Relaxed structures: Ru6Al5P

In Ru6Al5P, one Al atom in 10 (site 2 of 3) was replaced by Zn or Ga. All runs used one cell of 24 atoms, in which the atoms and the lattice relaxed.

Ru6Al5P (C2/m), relaxed in r2SCAN:
{"group": "C2/m", "cell": {"a": 7.262, "b": 12.554, "c": 4.184, "beta": 125.16}, "sites": [["Al", "2c", 0, 0, 0.5], ["Al", "4g", 0, 0.1649, 0], ["Al", "4h", 0, 0.3225, 0.5], ["P", "2b", 0, 0.5, 0], ["Ru", "4i", 0.2321, 0.5, 0.7321], ["Ru", "8j", 0.2422, 0.3398, 0.2421]]}

Ru6Al5P (C2/m), relaxed in PBEsol:
{"group": "C2/m", "cell": {"a": 7.248, "b": 12.522, "c": 4.172, "beta": 125.11}, "sites": [["Al", "2c", 0, 0, 0.5], ["Al", "4g", 0, 0.165, 0], ["Al", "4h", 0, 0.3227, 0.5], ["P", "2b", 0, 0.5, 0], ["Ru", "4i", 0.2318, 0.5, 0.7319], ["Ru", "8j", 0.242, 0.34, 0.2419]]}

Zn substituting for Al (site 2 of 3) in Ru6Al5P (C2/m), 1 in 10, relaxed in r2SCAN:
24
Lattice="-2.0922 2.9735 -6.2807 -2.0922 2.9735 6.2807 4.1812 5.9448 0" pbc="T T T"
Ru -0.001 4.51 -4.275
Ru -0.002 7.381 -4.275
Zn -2.092 2.974 -4.207
Al -0.004 2.974 -2.237
Al 0.001 8.918 -2.237
Al -0.002 5.946 -2.074
Ru -2.093 4.418 -2.002
Ru 2.09 7.474 -2.002
Ru 0.004 1.613 0.001
P -2.092 2.974 0
P 2.091 2.972 -0.001
Ru 0.001 4.357 -0.002
Al -2.094 5.943 -0.001
Al 2.091 5.948 -0.001
Ru -0.004 7.535 -0.002
Ru -0.007 10.279 0.001
Ru -2.092 4.406 2.007
Ru 2.089 7.486 2.007
Al -0.002 5.946 2.071
Al 0.001 2.982 2.236
Al -0.004 8.909 2.236
Al -2.092 2.974 4.215
Ru -0.001 4.509 4.272
Ru -0.002 7.382 4.272

Zn substituting for Al (site 2 of 3) in Ru6Al5P (C2/m), 1 in 10, relaxed in PBEsol:
24
Lattice="-2.086 2.9678 -6.264 -2.086 2.9678 6.264 4.1704 5.9345 0" pbc="T T T"
Ru -0.001 4.504 -4.266
Ru 0 7.366 -4.266
Zn -2.086 2.968 -4.196
Al -0.005 2.968 -2.231
Al 0.003 8.902 -2.231
Al -0.001 5.935 -2.069
Ru -2.086 4.408 -1.996
Ru 2.085 7.462 -1.996
Ru 0.003 1.61 0.002
P -2.086 2.968 -0.001
P 2.085 2.967 -0.001
Ru 0.001 4.346 -0.002
Al -2.09 5.933 0.001
Al 2.088 5.937 0.001
Ru -0.002 7.524 -0.002
Ru -0.004 10.26 0.002
Ru -2.086 4.397 1.999
Ru 2.085 7.473 1.999
Al -0.001 5.935 2.066
Al 0.001 2.975 2.228
Al -0.002 8.895 2.228
Al -2.086 2.968 4.203
Ru -0.001 4.503 4.263
Ru -0.001 7.367 4.263

Ga substituting for Al (site 2 of 3) in Ru6Al5P (C2/m), 1 in 10, relaxed in r2SCAN:
24
Lattice="-2.0919 2.9707 -6.2802 -2.0919 2.9707 6.2802 4.1848 5.9422 0" pbc="T T T"
P 0.001 5.942 -6.278
Ru -0.008 4.5 -4.271
Ru 0.009 7.384 -4.271
Ga -2.092 2.971 -4.207
Al 0.008 2.97 -2.219
Al -0.007 8.913 -2.219
Al 0.001 5.942 -2.074
Ru -2.092 4.408 -2.014
Ru 2.093 7.475 -2.014
Ru 0.001 1.594 0.005
P -2.092 2.971 -0.001
Ru 0.001 4.351 0
Al -2.079 5.939 -0.011
Al 2.08 5.945 -0.011
Ru 0 7.533 0
Ru 0 10.29 0.005
Ru -2.101 4.411 2.01
Ru 2.102 7.473 2.01
Al 0.001 5.942 2.071
Al 0.001 2.993 2.23
Al 0 8.891 2.23
Al -2.092 2.971 4.211
Ru 0 4.504 4.269
Ru 0.001 7.38 4.269

Ga substituting for Al (site 2 of 3) in Ru6Al5P (C2/m), 1 in 10, relaxed in PBEsol:
24
Lattice="-2.0858 2.9657 -6.2641 -2.0858 2.9657 6.2641 4.174 5.9329 0" pbc="T T T"
P 0.001 5.932 -6.262
Ru -0.009 4.494 -4.262
Ru 0.011 7.371 -4.262
Ga -2.086 2.966 -4.196
Al 0.008 2.965 -2.212
Al -0.005 8.899 -2.212
Al 0.001 5.932 -2.07
Ru -2.086 4.399 -2.007
Ru 2.088 7.465 -2.007
Ru 0.001 1.592 0.005
P -2.086 2.966 -0.001
Ru 0.002 4.341 0
Al -2.073 5.929 -0.01
Al 2.076 5.935 -0.01
Ru 0.001 7.523 0
Ru 0.002 10.272 0.005
Ru -2.095 4.403 2.002
Ru 2.097 7.462 2.002
Al 0.001 5.932 2.066
Al 0.001 2.987 2.223
Al 0.001 8.877 2.223
Al -2.086 2.966 4.199
Ru 0.001 4.498 4.26
Ru 0.002 7.366 4.26
